Relaxed crystal structures

BPSe4 (I222), relaxed in rev-vdW-DF2:
{"group": "I222", "cell": {"a": 5.659, "b": 6.067, "c": 8.653}, "sites": [["B", "2a", 0, 0, 0], ["P", "2b", 0.5, 0, 0], ["Se", "8k", 0.2294, 0.2051, 0.1222]]}

AlAsS4 (I-4), relaxed in rev-vdW-DF2:
{"group": "I-4", "cell": {"a": 5.545, "c": 9.124}, "sites": [["Al", "2a", 0, 0, 0], ["As", "2d", 0, 0.5, 0.75], ["S", "8g", 0.2661, 0.2416, 0.1208]]}

TlSbS4 (P4/nbm), relaxed in rev-vdW-DF2:
{"group": "P4/nbm", "origin": 2, "cell": {"a": 5.997, "c": 7.895}, "sites": [["Sb", "2a", 0.25, 0.25, 0], ["Tl", "2b", 0.25, 0.25, 0.5], ["S", "8m", 0.6268, 0.3732, 0.2119]]}

TlAsS4 (Pnc2), relaxed in rev-vdW-DF2:
{"group": "Pnc2", "cell": {"a": 7.821, "b": 5.683, "c": 6.161}, "sites": [["As", "2a", 0, 0, 0.09], ["Tl", "2b", 0.5, 0, 0.9756], ["S", "4c", 0.1979, 0.1265, 0.372], ["S", "4c", 0.2157, 0.8675, 0.6108]]}

AlPS4 (P-42c), relaxed in rev-vdW-DF2:
{"group": "P-42c", "cell": {"a": 5.673, "c": 9.766}, "sites": [["P", "2a", 0, 0, 0.25], ["Al", "2b", 0.5, 0, 0.25], ["S", "8n", 0.2254, 0.2123, 0.3633]]}

AlPS4 (P222), relaxed in rev-vdW-DF2:
{"group": "P222", "cell": {"a": 5.687, "b": 5.686, "c": 9.289}, "sites": [["Al", "1a", 0, 0, 0], ["P", "1b", 0.5, 0, 0], ["P", "1d", 0, 0, 0.5], ["Al", "1g", 0, 0.5, 0.5], ["S", "4u", 0.2754, 0.2133, 0.1182], ["S", "4u", 0.2091, 0.7741, 0.3791]]}
